Relaxed surfaces of MnSn2 (I4/mcm)

Miller indices refer to the conventional cell with roughly a = 6.7 Å, c = 5.4 Å. A slab's termination, or an adsorbate's site, needn't be the most stable one. Unless it was free, the lattice is the bulk crystal's, which may come from another functional.

A (110) slab (16 Mn and 32 Sn atoms), relaxed in r2SCAN with the first 20 atoms held:
48
Lattice="9.5223 0 0 0 11.1546 0 0 0 22.2576" pbc="T T F"
Sn 5.597 0 10.356
Sn 8.686 0 10.356
Sn 0.771 2.789 10.356
Sn 3.99 2.789 10.356
Sn 5.597 5.577 10.356
Sn 8.686 5.577 10.356
Sn 0.771 8.366 10.356
Sn 3.99 8.366 10.356
Sn 2.381 0 11.901
Sn 2.381 5.577 11.901
Sn 7.142 2.789 11.966
Sn 7.142 8.366 11.966
Mn 0 1.372 12.737
Mn 4.761 1.372 12.737
Mn 0 4.205 12.737
Mn 4.761 4.205 12.737
Mn 0 6.95 12.737
Mn 4.761 6.95 12.737
Mn 0 9.782 12.737
Mn 4.761 9.782 12.737
Sn 7.142 0 7.07
Sn 2.381 2.789 7.101
Sn 7.142 5.577 7.07
Sn 2.381 8.366 7.101
Mn 0.006 1.39 7.983
Mn 4.755 1.39 7.983
Mn 0.006 4.187 7.983
Mn 4.755 4.187 7.983
Mn 0.006 6.968 7.983
Mn 4.755 6.968 7.983
Mn 0.006 9.764 7.983
Mn 4.755 9.764 7.983
Sn 7.142 2.789 8.527
Sn 7.142 8.366 8.527
Sn 2.381 0 8.615
Sn 2.381 5.577 8.615
Sn 2.381 2.789 13.487
Sn 2.381 8.366 13.487
Sn 7.142 0 13.583
Sn 7.142 5.577 13.583
Sn 0.742 0 15.147
Sn 4.019 0 15.147
Sn 5.591 2.789 15.115
Sn 8.693 2.789 15.115
Sn 0.742 5.577 15.147
Sn 4.019 5.577 15.147
Sn 5.591 8.366 15.115
Sn 8.693 8.366 15.115

A (110) slab (16 Mn and 32 Sn atoms), relaxed in r2SCAN with the first 24 atoms held:
48
Lattice="9.5223 0 0 0 11.1546 0 0 0 22.2576" pbc="T T F"
Sn 7.142 0 5.82
Sn 7.142 5.577 5.82
Sn 2.381 2.789 5.851
Sn 2.381 8.366 5.851
Mn 0.006 1.39 6.733
Mn 4.755 1.39 6.733
Mn 0.006 4.187 6.733
Mn 4.755 4.187 6.733
Mn 0.006 6.968 6.733
Mn 4.755 6.968 6.733
Mn 0.006 9.764 6.733
Mn 4.755 9.764 6.733
Sn 7.142 2.789 7.277
Sn 7.142 8.366 7.277
Sn 2.381 0 7.365
Sn 2.381 5.577 7.365
Sn 5.597 0 9.106
Sn 8.686 0 9.106
Sn 0.771 2.789 9.106
Sn 3.99 2.789 9.106
Sn 5.597 5.577 9.106
Sn 8.686 5.577 9.106
Sn 0.771 8.366 9.106
Sn 3.99 8.366 9.106
Sn 2.381 0 10.564
Sn 2.381 5.577 10.564
Sn 7.142 2.789 10.793
Sn 7.142 8.366 10.793
Mn 0.036 1.367 11.467
Mn 4.725 1.367 11.467
Mn 0.036 4.211 11.467
Mn 4.725 4.211 11.467
Mn 0.036 6.944 11.467
Mn 4.725 6.944 11.467
Mn 0.036 9.788 11.467
Mn 4.725 9.788 11.467
Sn 2.381 2.789 12.226
Sn 2.381 8.366 12.226
Sn 7.142 0 12.336
Sn 7.142 5.577 12.336
Sn 0.743 0 13.881
Sn 4.018 0 13.881
Sn 5.589 2.789 13.854
Sn 8.695 2.789 13.854
Sn 0.743 5.577 13.881
Sn 4.018 5.577 13.881
Sn 5.589 8.366 13.854
Sn 8.695 8.366 13.854

A (110) slab with H added as an adsorbate (1 H, 16 Mn and 32 Sn atoms, net moment 0.2 μB), relaxed in r2SCAN with the first 24 atoms held:
49
Lattice="9.5223 0 0 0 11.1546 0 0 0 22.2576" pbc="T T F"
Sn 0.742 0 5.861
Sn 4.019 0 5.861
Sn 5.591 2.789 5.892
Sn 8.693 2.789 5.892
Sn 0.742 5.577 5.861
Sn 4.019 5.577 5.861
Sn 5.591 8.366 5.892
Sn 8.693 8.366 5.892
Sn 7.142 0 7.425
Sn 7.142 5.577 7.425
Sn 2.381 2.789 7.521
Sn 2.381 8.366 7.521
Mn 0 1.372 8.271
Mn 4.761 1.372 8.271
Mn 0 4.205 8.271
Mn 4.761 4.205 8.271
Mn 0 6.95 8.271
Mn 4.761 6.95 8.271
Mn 0 9.782 8.271
Mn 4.761 9.782 8.271
Sn 7.142 2.789 9.042
Sn 7.142 8.366 9.042
Sn 2.381 0 9.106
Sn 2.381 5.577 9.106
Sn 5.663 0 10.637
Sn 8.645 0 10.636
Sn 0.731 2.778 10.609
Sn 5.642 5.577 10.646
Sn 0.731 8.377 10.609
Sn 4.07 2.805 10.662
Sn 8.629 5.577 10.663
Sn 4.07 8.349 10.662
Sn 2.399 5.577 12.215
Sn 2.409 0 12.356
Sn 7.164 2.803 12.58
Sn 7.164 8.352 12.58
Mn 0.035 1.385 12.999
Mn 4.787 1.383 13.009
Mn 0.08 4.183 12.987
Mn 0.08 6.971 12.987
Mn 0.035 9.77 12.999
Mn 4.787 9.771 13.009
Mn 4.781 4.245 13.08
Mn 4.781 6.909 13.08
Sn 2.43 2.808 13.804
Sn 2.43 8.346 13.804
Sn 7.172 0 13.956
Sn 7.319 5.577 13.951
H 4.474 5.577 14.151

A (110) slab with Cl added as an adsorbate (1 Cl, 16 Mn and 32 Sn atoms, net moment 1.1 μB), relaxed in r2SCAN with the first 24 atoms held:
49
Lattice="9.5223 0 0 0 11.1546 0 0 0 22.2576" pbc="T T F"
Sn 0.742 0 5.861
Sn 4.019 0 5.861
Sn 5.591 2.789 5.892
Sn 8.693 2.789 5.892
Sn 0.742 5.577 5.861
Sn 4.019 5.577 5.861
Sn 5.591 8.366 5.892
Sn 8.693 8.366 5.892
Sn 7.142 0 7.425
Sn 7.142 5.577 7.425
Sn 2.381 2.789 7.521
Sn 2.381 8.366 7.521
Mn 0 1.372 8.271
Mn 4.761 1.372 8.271
Mn 0 4.205 8.271
Mn 4.761 4.205 8.271
Mn 0 6.95 8.271
Mn 4.761 6.95 8.271
Mn 0 9.782 8.271
Mn 4.761 9.782 8.271
Sn 7.142 2.789 9.042
Sn 7.142 8.366 9.042
Sn 2.381 0 9.106
Sn 2.381 5.577 9.106
Sn 8.624 0 10.648
Sn 0.708 2.799 10.602
Sn 5.662 5.577 10.64
Sn 8.625 5.577 10.627
Sn 0.708 8.356 10.602
Sn 5.606 0 10.707
Sn 4.115 2.771 10.665
Sn 4.115 8.384 10.665
Sn 2.415 0 12.163
Sn 2.381 5.577 12.281
Sn 7.153 2.798 12.603
Sn 7.153 8.357 12.603
Mn 0.107 1.392 12.943
Mn 0.107 9.762 12.943
Mn 4.767 4.207 13.009
Mn 9.519 4.205 12.988
Mn 4.767 6.948 13.009
Mn 9.519 6.949 12.988
Mn 4.762 1.362 13.247
Mn 4.762 9.792 13.247
Sn 2.381 2.837 13.714
Sn 2.381 8.317 13.714
Sn 7.439 0 13.887
Sn 7.146 5.577 13.99
Cl 4.3 0 15.224

A (110) slab (16 Mn and 32 Sn atoms), relaxed in r2SCAN with the first 24 atoms held:
48
Lattice="9.5223 0 0 0 11.1546 0 0 0 22.2576" pbc="T T F"
Sn 0.742 0 5.861
Sn 4.019 0 5.861
Sn 5.591 2.789 5.892
Sn 8.693 2.789 5.892
Sn 0.742 5.577 5.861
Sn 4.019 5.577 5.861
Sn 5.591 8.366 5.892
Sn 8.693 8.366 5.892
Sn 7.142 0 7.425
Sn 7.142 5.577 7.425
Sn 2.381 2.789 7.521
Sn 2.381 8.366 7.521
Mn 0 1.372 8.271
Mn 4.761 1.372 8.271
Mn 0 4.205 8.271
Mn 4.761 4.205 8.271
Mn 0 6.95 8.271
Mn 4.761 6.95 8.271
Mn 0 9.782 8.271
Mn 4.761 9.782 8.271
Sn 7.142 2.789 9.042
Sn 7.142 8.366 9.042
Sn 2.381 0 9.106
Sn 2.381 5.577 9.106
Sn 5.64 0 10.634
Sn 8.635 0 10.638
Sn 0.742 2.788 10.623
Sn 4.014 2.79 10.629
Sn 5.643 5.577 10.633
Sn 8.638 5.577 10.636
Sn 0.742 8.366 10.623
Sn 4.014 8.364 10.629
Sn 2.389 0 12.355
Sn 2.39 5.577 12.361
Sn 7.151 2.789 12.529
Sn 7.151 8.366 12.529
Mn 0.019 1.384 13.005
Mn 4.763 1.384 13.005
Mn 0.019 4.194 13.002
Mn 4.763 4.195 13.006
Mn 0.019 6.961 13.002
Mn 4.763 6.96 13.006
Mn 0.019 9.77 13.005
Mn 4.763 9.771 13.005
Sn 7.155 0 13.947
Sn 2.394 2.788 13.864
Sn 7.155 5.577 13.948
Sn 2.394 8.367 13.864
